Relaxed point defects in SrAl2O4 (P63)

Each is one defect in a periodic cell, named by the atoms that it adds and removes. Nearby atoms may have rearranged, and its site needn't be the most stable one. Unless it was free, the lattice is the bulk crystal's, which may come from another functional.

In in place of one Sr atom (Al36InO72Sr17, charge -1), loosely relaxed in r2SCAN:
126
Lattice="8.9048 0 -8.4006 -4.4524 7.7118 -8.4006 4.4524 7.7118 8.4006" pbc="T T T"
Sr 4.433 7.749 -12.56
Al 7.55 2.575 -10.954
Al 7.358 7.597 -10.954
Al 2.868 5.291 -10.901
Al 3.171 10.286 -10.779
Al 7.314 13.028 -10.78
O 6.045 3.439 -10.654
O 4.496 5.928 -10.733
O -0.042 8.407 -10.663
O 2.916 8.552 -10.622
O 5.983 8.637 -10.647
O 7.3 11.271 -10.574
O 7.338 6.027 -10.193
Al 5.877 5.09 -10.057
Al 1.472 7.824 -9.961
O 1.656 6.08 -9.907
Al 6.062 10.218 -9.889
O 4.457 10.912 -9.761
Sr 4.477 2.689 -8.563
O 5.447 4.938 -8.376
Sr 4.489 7.673 -8.408
O 1.443 8.426 -8.319
O 6.611 9.851 -8.257
Sr 0 5.14 -8.217
Sr 4.452 12.854 -8.17
Al 5.822 5.094 -6.672
O 2.909 6.75 -6.677
O -2.849 6.854 -6.679
Al 1.538 7.849 -6.677
O 4.391 9.519 -6.631
Al 6.031 10.151 -6.631
O 7.37 14.466 -6.629
O 8.903 1.756 -6.449
O 5.973 6.833 -6.448
O 1.51 4.176 -6.33
O 0.08 6.929 -6.331
O 6.027 11.886 -6.304
O 2.825 11.97 -6.305
O 7.177 4.197 -6.06
O 8.949 7.111 -6.06
O 4.387 4.349 -5.951
O -1.509 9.336 -5.957
Al 2.863 5.199 -5.874
Al -1.483 7.591 -5.877
Al 3.101 10.313 -5.768
Al 7.327 12.951 -5.767
O 1.689 9.284 -5.672
O 8.924 12.241 -5.674
Al 7.588 2.57 -5.629
Al 7.335 7.569 -5.628
O 6.208 1.49 -5.532
O 7.091 9.303 -5.531
Sr 8.905 5.141 -4.404
Sr 0.001 5.142 -4.252
Sr 4.452 12.852 -4.311
O 2.546 5.618 -4.216
O -1.689 7.11 -4.217
Sr 4.492 7.706 -4.158
Sr 4.483 2.598 -4.105
Sr 8.912 10.24 -4.105
Sr -0.04 10.296 -4.105
O 3.738 10.485 -4.139
O 6.859 13.417 -4.138
O 8.242 2.737 -4.004
O 7.153 6.915 -4.004
Al 2.897 5.251 -2.553
Al 3.147 10.293 -2.501
Al 2.887 15.262 -2.501
Al 7.323 7.53 -2.378
O 1.521 0.929 -2.332
O 2.901 3.516 -2.252
O -0.046 8.467 -2.252
O 2.884 8.565 -2.334
O 1.642 11.183 -2.263
O 7.3 11.254 -2.262
O 6.109 3.463 -2.17
O 4.486 5.921 -2.247
O 8.849 8.399 -2.171
O 5.949 8.618 -2.222
O 11.79 8.575 -2.247
O 0.038 13.673 -2.223
O 0.013 3.342 -1.791
O 1.548 6.053 -1.79
Al 1.555 2.545 -1.658
Al 1.469 7.787 -1.657
Al 6.039 10.233 -1.561
Al 1.392 12.787 -1.563
Al 5.815 5.063 -1.487
Al 10.381 7.854 -1.487
O 4.437 10.948 -1.506
O 2.811 13.817 -1.507
O 7.219 6.105 -1.359
O 10.585 6.118 -1.358
Sr 4.336 2.528 -0.163
In -0.001 5.14 -0.181
Sr 0.088 10.204 -0.162
Sr 0.014 0.051 -0.009
O 1.904 2.247 0.024
Sr 4.399 7.7 -0.009
O 1.551 8.238 0.024
O 5.222 4.77 0.145
O 10.427 8.513 0.145
O 6.576 9.96 0.081
O 0.886 12.46 0.079
Al 1.58 2.495 1.727
Al 1.5 7.834 1.728
O 4.392 9.529 1.725
Al 6.03 10.165 1.723
Al 1.337 12.829 1.721
Al 5.775 5.126 1.769
O 6.048 6.861 1.77
Al 10.456 7.858 1.77
O 2.931 6.833 1.95
O 8.953 6.99 2.096
O 2.862 12.028 2.07
O 1.683 4.115 2.341
O 1.573 9.449 2.448
Al 3.071 10.344 2.526
Al 7.38 7.58 2.634
O 7.197 9.318 2.73
Al 2.885 5.287 2.771
O 4.51 4.632 2.87
Sr 4.427 7.679 4.242
O 3.59 10.412 4.185
O 7.212 6.942 4.262
O 2.411 5.771 4.396

In in place of one Sr atom (Al36InO72Sr17, charge +1), relaxed in HSE06:
126
Lattice="8.9048 0 -8.4006 -4.4524 7.7118 -8.4006 4.4524 7.7118 8.4006" pbc="T T T"
Sr 4.422 7.736 -16.721
Sr 4.483 7.6 -12.602
O 2.832 8.698 -10.971
Al 7.565 2.611 -10.904
Al 2.859 5.248 -10.851
Al -1.521 7.561 -10.852
Al 7.385 7.565 -10.905
Al 3.146 10.433 -10.854
Al 7.201 12.928 -10.853
O 5.984 8.615 -10.762
O 4.476 5.923 -10.715
O 6.061 3.465 -10.563
O -0.05 8.457 -10.484
O 7.298 11.211 -10.49
Al 5.823 5.102 -9.963
O 1.672 6.161 -9.952
Al 1.566 7.909 -10.031
O 7.251 6.108 -9.945
Al 6.035 10.138 -9.903
O 4.441 10.843 -9.762
Sr 0.001 5.14 -8.36
Sr 8.905 5.14 -8.393
O 1.777 8.482 -8.377
O 5.331 4.906 -8.293
Sr 4.491 7.725 -8.32
O 6.536 9.685 -8.268
Sr 4.453 12.851 -8.236
Al 1.583 7.859 -6.743
Al 5.79 5.116 -6.629
Al 6.069 10.093 -6.625
O 1.61 4.161 -6.513
O 2.94 6.759 -6.54
O -2.872 6.878 -6.54
O 0.044 7.023 -6.513
O 4.43 9.483 -6.46
O 7.382 14.518 -6.46
O 7.368 4.319 -6.352
O 8.964 6.883 -6.353
O 6.075 11.845 -6.407
O 2.77 11.951 -6.407
O 8.894 1.779 -6.344
O 6 6.831 -6.341
Al 2.888 5.164 -5.818
Al -1.463 7.629 -5.819
Al 3.056 10.33 -5.779
Al 7.335 12.904 -5.779
Al 7.565 2.678 -5.674
O 4.472 4.412 -5.728
Al 7.444 7.532 -5.673
O 1.651 9.286 -5.725
O -1.604 9.377 -5.729
O 8.942 12.21 -5.726
O 6.171 1.645 -5.598
O 7.245 9.256 -5.597
In 8.905 5.14 -4.785
Sr 0.001 5.14 -4.501
Sr 4.454 12.851 -4.389
O 2.392 5.507 -4.169
O -1.514 7.027 -4.17
Sr 4.343 7.74 -4.201
O 8.13 3.274 -4.077
O 10.909 5.398 -4.076
O 7.681 6.746 -4.075
O 3.543 10.597 -4.119
O 6.862 13.191 -4.119
Sr 4.425 2.547 -4.017
Sr 0.033 10.269 -4.017
Sr 8.899 10.317 -4.017
O 6.119 8.621 -2.569
O -0.044 13.524 -2.571
Al 2.861 5.244 -2.503
Al 7.465 7.481 -2.452
Al 3.118 10.323 -2.451
O 4.472 5.932 -2.361
O 11.808 8.584 -2.362
O 1.538 0.913 -2.316
O 2.893 8.584 -2.313
O 2.874 3.515 -2.163
O -0.028 8.441 -2.165
O 6.063 3.497 -2.091
O 8.904 8.424 -2.088
O 1.605 11.148 -2.083
O 7.352 11.237 -2.083
Al 1.575 2.489 -1.564
Al 1.508 7.829 -1.563
Al 6.068 10.112 -1.63
O 4.502 10.896 -1.552
Al 1.273 12.824 -1.631
O 2.735 13.787 -1.554
O -0.01 3.224 -1.544
Al 5.765 5.127 -1.503
O 1.666 6.089 -1.542
Al 10.465 7.867 -1.502
O 10.652 6.134 -1.36
O 7.172 6.155 -1.36
Sr 4.455 2.543 -0.154
Sr 0.022 10.297 -0.153
Sr 8.882 10.292 -0.153
O 6.458 9.642 0.023
O 0.671 12.722 0.022
O 1.992 2.16 0.106
O 5.122 4.918 0.132
Sr 4.447 7.671 0.08
O 1.584 8.354 0.106
O 10.607 8.528 0.133
Al 6.016 10.122 1.657
Al 1.307 12.864 1.656
Al 1.58 2.454 1.77
Al 5.707 5.119 1.776
Al 1.537 7.852 1.77
Al 10.486 7.92 1.776
O 5.997 6.844 1.941
O 4.385 9.497 1.86
O 2.8 11.949 1.886
O 1.48 4.218 2.047
O 8.966 7.047 1.992
O 2.916 6.811 2.058
Al 7.42 7.61 2.622
Al 3.029 10.341 2.582
Al 2.802 5.21 2.726
O 1.586 9.345 2.671
O 7.216 9.347 2.675
O 4.394 4.52 2.802
Sr 4.533 7.792 4.199
O 3.574 10.598 4.231
O 7.409 7.054 4.281

In in place of one Sr atom (Al36InO72Sr17, atomic moments summing to 0.8 μB), relaxed in HSE06:
126
Lattice="8.9048 0 -8.4006 -4.4524 7.7118 -8.4006 4.4524 7.7118 8.4006" pbc="T T T"
Sr 4.442 7.716 -16.737
Sr 4.46 7.687 -12.596
Al 7.573 2.612 -10.875
Al 2.859 5.256 -10.869
Al -1.528 7.558 -10.869
Al 7.382 7.558 -10.875
O 2.856 8.626 -10.852
Al 3.133 10.369 -10.851
Al 7.263 12.95 -10.851
O 4.482 5.92 -10.778
O 5.992 8.628 -10.767
O 6.064 3.461 -10.535
O -0.047 8.445 -10.515
O 7.312 11.225 -10.497
Al 5.799 5.108 -9.966
Al 1.535 7.872 -9.988
O 1.681 6.129 -9.913
O 7.231 6.108 -9.906
Al 6.036 10.157 -9.922
O 4.437 10.854 -9.794
O 5.206 4.938 -8.323
Sr 0 5.14 -8.317
Sr 8.905 5.14 -8.297
Sr 4.463 7.718 -8.336
O 1.695 8.464 -8.34
O 6.523 9.712 -8.287
Sr 4.453 12.852 -8.27
Al 5.764 5.115 -6.675
Al 1.558 7.866 -6.698
Al 6.048 10.115 -6.649
O 1.599 4.175 -6.459
O 7.279 4.236 -6.469
O 2.926 6.781 -6.507
O -2.885 6.852 -6.508
O 0.036 7.004 -6.46
O 8.936 7.003 -6.47
O 4.414 9.49 -6.486
O 7.384 14.5 -6.487
O 8.888 1.775 -6.444
O 6.001 6.839 -6.443
O 6.06 11.866 -6.421
O 2.795 11.953 -6.422
Al 2.877 5.188 -5.785
Al -1.48 7.606 -5.786
Al 3.055 10.333 -5.775
Al 7.333 12.902 -5.775
Al 7.548 2.654 -5.746
O 4.462 4.45 -5.711
Al 7.432 7.559 -5.745
O -1.633 9.348 -5.711
O 1.637 9.309 -5.706
O 8.928 12.185 -5.705
O 6.151 1.605 -5.629
O 7.219 9.293 -5.628
Sr 0 5.141 -4.455
In 8.906 5.14 -4.481
Sr 4.454 12.851 -4.434
Sr 4.431 7.718 -4.195
O 8.08 3.033 -4.103
O 2.379 5.512 -4.135
O 11.142 5.477 -4.103
O 7.497 6.909 -4.102
O -1.513 7.014 -4.136
O 3.579 10.609 -4.127
O 6.832 13.219 -4.127
Sr 4.458 2.569 -4.026
Sr -0.002 10.286 -4.027
Sr 8.902 10.277 -4.027
Al 2.856 5.251 -2.474
O 6.046 8.637 -2.451
Al 3.125 10.319 -2.469
O 0.006 13.581 -2.453
O 1.538 0.921 -2.379
O 4.478 5.919 -2.366
Al 7.416 7.525 -2.45
O 2.887 8.581 -2.377
O 11.793 8.585 -2.368
O 2.875 3.52 -2.135
O 6.067 3.477 -2.096
O -0.033 8.44 -2.136
O 8.885 8.43 -2.095
O 1.615 11.157 -2.115
O 7.34 11.242 -2.115
Al 1.582 2.466 -1.565
Al 1.525 7.847 -1.566
Al 6.052 10.158 -1.587
Al 1.32 12.814 -1.588
O -0.001 3.205 -1.504
Al 5.78 5.116 -1.522
O 1.676 6.106 -1.504
Al 10.448 7.858 -1.522
O 4.47 10.903 -1.513
O 2.756 13.813 -1.512
O 10.645 6.125 -1.393
O 7.182 6.154 -1.392
Sr 4.447 2.557 -0.159
Sr 0.014 10.282 -0.16
Sr 8.899 10.293 -0.159
O 2.026 2.036 0.078
O 5.151 4.917 0.113
Sr 4.454 7.699 0.063
O 1.676 8.446 0.077
O 10.59 8.503 0.113
O 6.484 9.723 0.061
O 0.726 12.658 0.06
Al 1.594 2.431 1.726
Al 1.551 7.874 1.725
Al 6.036 10.139 1.702
Al 1.312 12.837 1.702
Al 5.737 5.128 1.751
Al 10.478 7.891 1.751
O 1.599 4.183 1.93
O 6.014 6.856 1.914
O 4.411 9.498 1.892
O 2.819 11.95 1.94
O 2.925 6.808 1.958
O 8.956 7.025 1.978
Al 7.423 7.609 2.626
Al 3.057 10.337 2.616
Al 2.833 5.208 2.655
O 1.625 9.333 2.69
O 7.244 9.349 2.696
O 4.44 4.525 2.772
Sr 4.471 7.728 4.204
O 7.401 7.017 4.274
O 3.586 10.606 4.265

In in place of one Sr atom (Al36InO72Sr17, charge -1), relaxed in HSE06:
126
Lattice="8.9048 0 -8.4006 -4.4524 7.7118 -8.4006 4.4524 7.7118 8.4006" pbc="T T T"
Sr 4.424 7.777 -12.587
Al 7.585 2.601 -10.855
Al 2.859 5.271 -10.901
Al 7.364 7.554 -10.861
Al 3.128 10.295 -10.869
Al 7.329 12.99 -10.862
O 4.488 5.917 -10.813
O 5.99 8.641 -10.764
O 2.891 8.558 -10.684
O 6.075 3.465 -10.556
O -0.035 8.415 -10.607
O 7.312 11.247 -10.58
Al 5.793 5.11 -9.979
Al 1.492 7.824 -9.953
Al 6.025 10.201 -9.976
O 1.684 6.085 -9.883
O 7.221 6.113 -9.876
O 4.42 10.879 -9.843
O 5.142 4.925 -8.358
Sr 4.445 7.712 -8.381
Sr 8.905 15.406 -8.384
O 1.539 8.427 -8.309
O 6.512 9.807 -8.338
Sr 4.451 12.849 -8.287
Sr 0.004 5.14 -8.244
Sr 8.9 5.143 -8.198
Al 5.743 5.109 -6.717
Al 1.528 7.864 -6.658
Al 6.039 10.151 -6.692
O 8.875 1.778 -6.565
O 6.016 6.835 -6.58
O 4.414 9.497 -6.552
O 7.367 14.491 -6.56
O 7.205 4.163 -6.526
O -2.892 6.828 -6.519
O 2.908 6.789 -6.53
O 8.909 7.082 -6.494
O 0.035 6.976 -6.368
O 2.83 11.949 -6.387
O 6.039 11.893 -6.406
O 1.568 4.187 -6.337
Al 7.535 2.607 -5.794
Al 2.865 5.227 -5.752
Al -1.507 7.569 -5.755
Al 7.387 7.584 -5.786
Al 3.087 10.318 -5.768
Al 7.318 12.931 -5.776
O 6.104 1.581 -5.697
O 4.449 4.492 -5.703
O -1.673 9.307 -5.696
O 1.657 9.313 -5.681
O 7.236 9.341 -5.714
O 8.903 12.193 -5.687
Sr 0.009 5.134 -4.378
Sr 4.449 12.844 -4.436
Sr 4.512 7.701 -4.162
Sr 4.474 2.573 -4.069
O 8.079 2.694 -4.135
In 8.903 5.141 -4.129
O 2.394 5.584 -4.103
O -1.558 6.978 -4.108
O 7.142 7.093 -4.127
Sr -0.024 10.295 -4.066
Sr 8.898 10.252 -4.071
O 3.675 10.556 -4.133
O 6.812 13.317 -4.141
Al 7.34 7.563 -2.461
Al 3.135 10.31 -2.489
Al 2.907 15.26 -2.49
O 1.534 0.926 -2.397
Al 2.858 5.27 -2.449
O 2.883 8.578 -2.379
O 4.482 5.921 -2.325
O 11.786 8.58 -2.333
O 0.047 13.654 -2.268
O 6.076 3.464 -2.186
O -0.041 8.433 -2.153
O 8.862 8.417 -2.194
O 5.955 8.637 -2.249
O 1.629 11.187 -2.212
O 7.306 11.241 -2.217
O 2.864 3.531 -2.149
Al 1.581 2.464 -1.571
Al 5.822 5.097 -1.565
Al 10.404 7.83 -1.568
Al 1.519 7.85 -1.567
O 0.002 3.208 -1.479
O 1.665 6.11 -1.48
Al 6.028 10.227 -1.548
O 4.429 10.938 -1.484
Al 1.383 12.801 -1.548
O 2.794 13.834 -1.472
O 7.211 6.149 -1.435
O 10.629 6.102 -1.432
Sr 4.433 2.572 -0.196
Sr -0.013 10.262 -0.192
Sr 8.921 10.298 -0.202
Sr 4.455 7.708 0.016
O 2.06 2.001 0.054
O 5.249 4.851 0.074
O 10.477 8.449 0.071
O 1.667 8.497 0.059
O 6.532 9.914 0.099
O 0.84 12.534 0.095
Al 1.599 2.415 1.697
Al 5.774 5.105 1.719
Al 1.548 7.882 1.7
Al 10.438 7.859 1.714
Al 1.324 12.806 1.748
O 2.91 6.783 1.82
Al 6.049 10.165 1.755
O 1.678 4.152 1.901
O 6.019 6.841 1.851
O 4.43 9.498 1.875
O 8.934 6.984 2.006
O 2.839 11.955 2.041
Al 2.87 5.221 2.614
Al 7.396 7.576 2.634
Al 3.098 10.322 2.649
O 4.471 4.483 2.697
O 1.679 9.306 2.716
O 7.239 9.317 2.721
Sr 4.406 7.659 4.23
O 2.549 5.665 4.273
O 7.316 6.947 4.27
O 3.642 10.566 4.296

Y in place of one Sr atom (Al36O72Sr17Y, charge +1), loosely relaxed in r2SCAN:
126
Lattice="8.9048 0 -8.4006 -4.4524 7.7118 -8.4006 4.4524 7.7118 8.4006" pbc="T T T"
Sr 4.484 7.602 -12.617
Al 7.573 2.603 -10.901
Al 7.373 7.563 -10.902
O 2.847 8.639 -10.914
Al 3.136 10.375 -10.852
Al 7.256 12.95 -10.852
Al 2.865 5.254 -10.848
Al -1.53 7.564 -10.849
O 5.979 8.624 -10.761
O 4.483 5.927 -10.705
O 6.069 3.461 -10.574
O -0.05 8.453 -10.499
O 7.319 11.225 -10.499
Al 5.829 5.095 -9.965
Al 1.546 7.879 -10.01
O 1.661 6.133 -9.934
O 7.258 6.106 -9.937
Al 6.043 10.157 -9.922
O 4.449 10.874 -9.81
Sr 8.88 0.022 -8.365
Sr 8.903 5.139 -8.366
Sr 4.485 7.721 -8.364
O 1.745 8.474 -8.365
O 5.333 4.887 -8.299
Sr 0.002 5.142 -8.319
O 6.525 9.712 -8.284
Sr 4.454 12.852 -8.239
Al 1.583 7.859 -6.727
Al 5.788 5.114 -6.637
O 2.947 6.761 -6.551
O -2.877 6.883 -6.553
Al 6.056 10.112 -6.64
O 1.6 4.159 -6.469
O 0.05 7.018 -6.471
O 4.424 9.48 -6.481
O 7.387 14.512 -6.482
O 8.881 1.783 -6.396
O 6.008 6.838 -6.394
O 6.058 11.862 -6.401
O 2.794 11.956 -6.4
O 7.351 4.305 -6.336
O 8.958 6.902 -6.337
Al 2.885 5.176 -5.809
Al -1.473 7.622 -5.81
Al 3.064 10.33 -5.777
Al 7.33 12.91 -5.777
Al 7.54 2.648 -5.701
O 4.47 4.423 -5.721
Al 7.429 7.568 -5.701
O 1.654 9.292 -5.717
O -1.614 9.371 -5.724
O 8.934 12.208 -5.719
O 6.136 1.629 -5.631
O 7.248 9.293 -5.628
Y 8.906 5.137 -4.703
Sr 0.001 5.142 -4.444
Sr 4.455 12.85 -4.357
O 2.4 5.551 -4.162
O -1.555 7.014 -4.164
Sr 4.342 7.738 -4.214
O 8.098 3.159 -4.084
O 11.024 5.434 -4.084
O 7.593 6.827 -4.084
O 3.568 10.569 -4.116
O 6.87 13.224 -4.116
Sr 4.424 2.547 -4.016
Sr 0.032 10.269 -4.012
Sr 8.9 10.321 -4.014
Al 2.867 5.255 -2.501
Al 7.42 7.519 -2.452
O 6.061 8.637 -2.514
O 0 13.567 -2.515
O 4.482 5.931 -2.361
O 11.804 8.577 -2.361
Al 3.12 10.313 -2.447
O 1.531 0.917 -2.305
O 2.894 8.575 -2.305
O 2.874 3.523 -2.174
O -0.034 8.434 -2.173
O 6.062 3.472 -2.1
O 8.883 8.436 -2.101
O 1.611 11.151 -2.097
O 7.346 11.239 -2.097
Al 1.579 2.499 -1.565
Al 1.501 7.825 -1.565
Al 6.051 10.144 -1.609
Al 1.309 12.821 -1.611
O -0.011 3.231 -1.535
Al 5.778 5.111 -1.522
O 1.663 6.083 -1.533
Al 10.445 7.866 -1.522
O 4.482 10.919 -1.533
O 2.765 13.793 -1.535
O 7.196 6.133 -1.41
O 10.621 6.127 -1.409
Sr 4.458 2.543 -0.134
Sr 0.021 10.297 -0.133
Sr 8.883 10.291 -0.135
Sr 4.445 7.678 0.035
O 6.467 9.675 0.037
O 0.696 12.697 0.035
O 2.007 2.175 0.102
O 5.153 4.915 0.117
O 1.566 8.359 0.102
O 10.589 8.504 0.116
Al 6.015 10.122 1.675
Al 1.308 12.864 1.674
Al 1.579 2.455 1.764
Al 5.734 5.124 1.76
Al 1.536 7.851 1.764
Al 10.477 7.897 1.76
O 4.381 9.49 1.849
O 6 6.852 1.92
O 2.803 11.956 1.93
O 2.919 6.799 2.008
O 8.96 7.024 1.998
O 1.502 4.214 2.062
Al 7.418 7.602 2.624
Al 3.04 10.336 2.593
Al 2.842 5.204 2.701
O 1.597 9.337 2.681
O 7.22 9.342 2.684
O 4.428 4.5 2.771
Sr 4.534 7.794 4.187
O 3.608 10.572 4.238
O 7.376 7.045 4.285

Y in place of one Sr atom (Al36O72Sr17Y, charge -1), relaxed in r2SCAN:
126
Lattice="8.9048 0 -8.4006 -4.4524 7.7118 -8.4006 4.4524 7.7118 8.4006" pbc="T T T"
Sr 4.461 7.783 -12.521
Al 7.565 2.601 -10.926
Al 7.435 7.532 -10.904
Al 7.215 12.919 -10.853
Al 2.892 5.324 -10.835
O 2.867 8.662 -10.831
Al 3.14 10.498 -10.814
O 6.058 8.591 -10.725
O 6.067 3.481 -10.627
O 4.513 5.981 -10.639
O -0.086 8.428 -10.507
O 7.299 11.207 -10.44
Al 5.871 5.101 -9.96
O 7.336 6.058 -9.976
Al 1.523 7.931 -9.998
O 1.671 6.177 -9.92
Al 6.067 10.101 -9.849
O 4.421 10.589 -9.569
Sr 4.386 7.872 -8.428
O 5.484 4.821 -8.281
Sr 8.918 5.136 -8.306
Sr -0.013 5.2 -8.32
O 1.668 8.491 -8.331
O 6.605 9.654 -8.229
Al 1.553 7.865 -6.703
O 8.841 1.775 -6.567
Al 5.794 5.111 -6.596
O 2.917 6.76 -6.587
O -2.879 6.856 -6.575
Al 6.059 10.12 -6.627
O 4.427 9.483 -6.456
O 7.388 14.499 -6.515
O 1.559 4.163 -6.438
O 0.034 7.006 -6.447
O 2.791 11.945 -6.364
O 6.051 11.871 -6.389
O 5.995 6.834 -6.349
O 8.932 6.922 -6.338
O 7.32 4.291 -6.157
O 4.42 4.4 -5.78
Al 2.861 5.19 -5.817
Al -1.5 7.598 -5.806
Al 3.061 10.322 -5.75
O 8.925 12.165 -5.755
Al 7.343 12.916 -5.782
Al 7.565 2.585 -5.703
Al 7.43 7.588 -5.686
O -1.687 9.337 -5.713
O 1.662 9.268 -5.655
O 6.137 1.587 -5.634
O 7.234 9.316 -5.596
Sr 0.015 5.134 -4.412
Y 8.735 5.069 -4.409
Sr 4.484 12.836 -4.399
O 2.41 5.586 -4.164
O -1.546 6.993 -4.165
Sr 4.408 7.735 -4.219
O 8.289 2.84 -4.103
O 10.969 5.316 -4.08
O 3.582 10.576 -4.101
O 6.909 13.255 -4.114
Sr 4.423 2.523 -4.028
O 7.567 6.955 -4.034
Sr -0.019 10.268 -4.022
Sr 8.88 10.307 -4.014
O 6.052 8.798 -2.584
O -0.032 13.523 -2.552
Al 2.918 5.243 -2.512
Al 2.898 15.26 -2.479
O 1.501 0.902 -2.393
O 4.552 5.874 -2.41
Al 7.381 7.638 -2.406
O 11.784 8.575 -2.398
Al 3.135 10.321 -2.438
O 2.957 8.58 -2.263
O 2.823 3.506 -2.229
O 0.032 8.402 -2.209
O 5.897 3.292 -2.091
O 8.885 8.512 -2.084
O 1.601 11.129 -2.105
O 7.372 11.318 -2.07
Al 5.99 5.076 -1.662
Al 1.556 2.465 -1.606
Al 6.045 10.251 -1.618
Al 1.279 12.798 -1.633
O -0.029 3.208 -1.533
O 1.733 6.07 -1.509
Al 1.557 7.811 -1.543
Al 10.431 7.881 -1.533
O 4.473 11.021 -1.548
O 2.714 13.795 -1.541
O 10.628 6.145 -1.401
O 6.936 6.561 -1.112
Sr 4.441 2.608 -0.198
Sr 4.682 7.55 -0.094
Sr 0.047 10.278 -0.095
Sr 8.885 10.3 -0.113
O 2.017 2.065 0.038
Sr 8.796 5.134 0.044
Sr 13.32 7.709 0.005
O 6.45 9.755 0.017
O 0.682 12.684 0.017
O 5.279 4.873 0.051
O 1.547 8.349 0.115
O 10.597 8.52 0.101
Al 1.565 2.417 1.686
Al 5.719 5.078 1.734
Al 10.474 7.875 1.728
Al 5.996 10.127 1.669
Al 1.296 12.846 1.657
Al 1.533 7.829 1.775
O 4.384 9.461 1.847
O 2.794 11.938 1.896
O 1.516 4.16 1.952
O 5.972 6.806 1.973
O 8.953 7.005 1.955
O 2.9 6.773 2.059
Al 7.415 7.574 2.6
O 7.217 9.315 2.635
Al 3.046 10.325 2.573
O 4.383 4.452 2.715
Al 2.773 5.151 2.689
O 1.604 9.331 2.682
Sr 4.485 7.752 4.104
O 3.618 10.577 4.219
O 7.423 7.024 4.263

Y in place of one Sr atom (Al36O72Sr17Y, atomic moments summing to 0.5 μB), loosely relaxed in r2SCAN:
126
Lattice="8.9048 0 -8.4006 -4.4524 7.7118 -8.4006 4.4524 7.7118 8.4006" pbc="T T T"
Sr 4.429 7.699 -12.565
Al 7.324 7.525 -10.951
Al 2.847 5.273 -10.888
Al 3.142 10.278 -10.918
Al 7.598 2.538 -10.821
Al -1.566 7.572 -10.805
Al 7.358 12.998 -10.755
O 4.487 5.89 -10.733
O 2.876 8.551 -10.74
O 5.976 8.629 -10.737
O 6.084 3.418 -10.597
O -0.051 8.438 -10.57
O 7.331 11.244 -10.582
Al 5.842 5.064 -9.989
O 7.281 6.065 -9.978
Al 1.487 7.816 -9.962
Al 6.031 10.208 -9.981
O 1.648 6.072 -9.886
O 4.44 10.947 -9.942
Sr 4.436 7.717 -8.387
O 5.312 4.858 -8.332
O 1.604 8.442 -8.331
O 6.495 9.842 -8.335
Sr -0.083 5.076 -8.216
Sr 8.928 5.143 -8.218
Sr 4.406 12.823 -8.226
O -2.915 6.845 -6.805
O 8.837 1.763 -6.666
Al 5.773 5.113 -6.662
Al 1.521 7.871 -6.68
Al 6.033 10.181 -6.683
O 4.401 9.528 -6.606
O 2.91 6.802 -6.544
O 5.995 6.853 -6.516
O 7.392 14.611 -6.476
O 1.543 4.194 -6.36
O 0.007 7.011 -6.402
O 8.934 7.004 -6.4
O 6.019 11.927 -6.38
O 7.288 4.269 -6.339
O 2.818 11.993 -6.313
Al -1.576 7.538 -5.851
Al 7.557 2.621 -5.793
Al 2.832 5.235 -5.773
Al 7.4 7.587 -5.771
Al 3.096 10.336 -5.774
Al 7.303 12.983 -5.795
O 6.088 1.666 -5.703
O 4.423 4.493 -5.727
O -1.768 9.27 -5.697
O 1.659 9.33 -5.709
O 7.221 9.334 -5.71
O 8.895 12.261 -5.749
Sr 4.39 12.893 -4.258
O 8.185 2.754 -4.16
Sr -0.044 5.073 -4.208
Sr 8.965 5.137 -4.209
O -1.749 6.931 -4.204
Sr 4.438 7.706 -4.224
O 3.755 10.495 -4.158
Sr 4.429 2.581 -4.08
O 2.375 5.644 -4.132
O 7.347 7.001 -4.124
Sr -0.056 10.241 -4.117
Sr 8.876 10.327 -4.094
O 6.834 13.364 -4.137
Al 2.872 5.243 -2.506
Al 7.365 7.582 -2.481
Al 3.119 10.282 -2.543
O 4.496 5.902 -2.362
O 2.869 8.551 -2.38
O 1.606 11.188 -2.418
O 2.847 3.489 -2.295
O 6.102 3.474 -2.262
O -0.048 8.36 -2.278
O 5.958 8.618 -2.329
O 8.866 8.473 -2.169
O 7.287 11.24 -2.24
O 11.87 8.512 -2.116
O 1.484 0.852 -1.988
O 0.043 13.681 -1.965
O -0.001 3.326 -1.57
Al 5.859 5.1 -1.619
Al 1.489 7.786 -1.626
Al 6.003 10.214 -1.603
Al 1.476 12.725 -1.559
O 2.909 13.727 -1.621
Al 1.567 2.549 -1.503
O 1.68 6.049 -1.506
O 7.287 6.109 -1.538
O 10.47 6.072 -1.53
Al 10.363 7.815 -1.533
O 4.398 10.914 -1.521
Sr 4.49 2.599 -0.195
Sr -0.008 10.225 -0.205
Sr 8.9 10.286 -0.156
O 5.351 4.862 0.038
Sr 4.411 7.723 -0.027
Y 13.163 7.662 0.048
O 1.574 8.38 0.024
O 6.502 9.889 0.045
O 2.12 2.527 0.143
O 10.507 8.38 0.121
O 1.347 12.177 0.086
Al 5.761 5.118 1.716
Al 1.529 7.871 1.699
Al 6.01 10.18 1.696
Al 1.375 12.78 1.716
Al 1.55 2.505 1.776
Al 10.399 7.892 1.796
O 4.377 9.539 1.781
O 2.898 6.78 1.857
O 5.978 6.857 1.859
O 8.915 7.001 2.107
O 1.5 4.204 2.272
O 2.861 12.026 2.32
O 4.423 4.441 2.622
Al 7.346 7.615 2.641
Al 2.868 5.242 2.69
O 1.623 9.344 2.651
O 7.225 9.358 2.653
Al 3.087 10.312 2.673
O 7.165 7.112 4.312
Sr 4.459 7.699 4.305
O 3.699 10.31 4.32
O 2.598 5.704 4.366
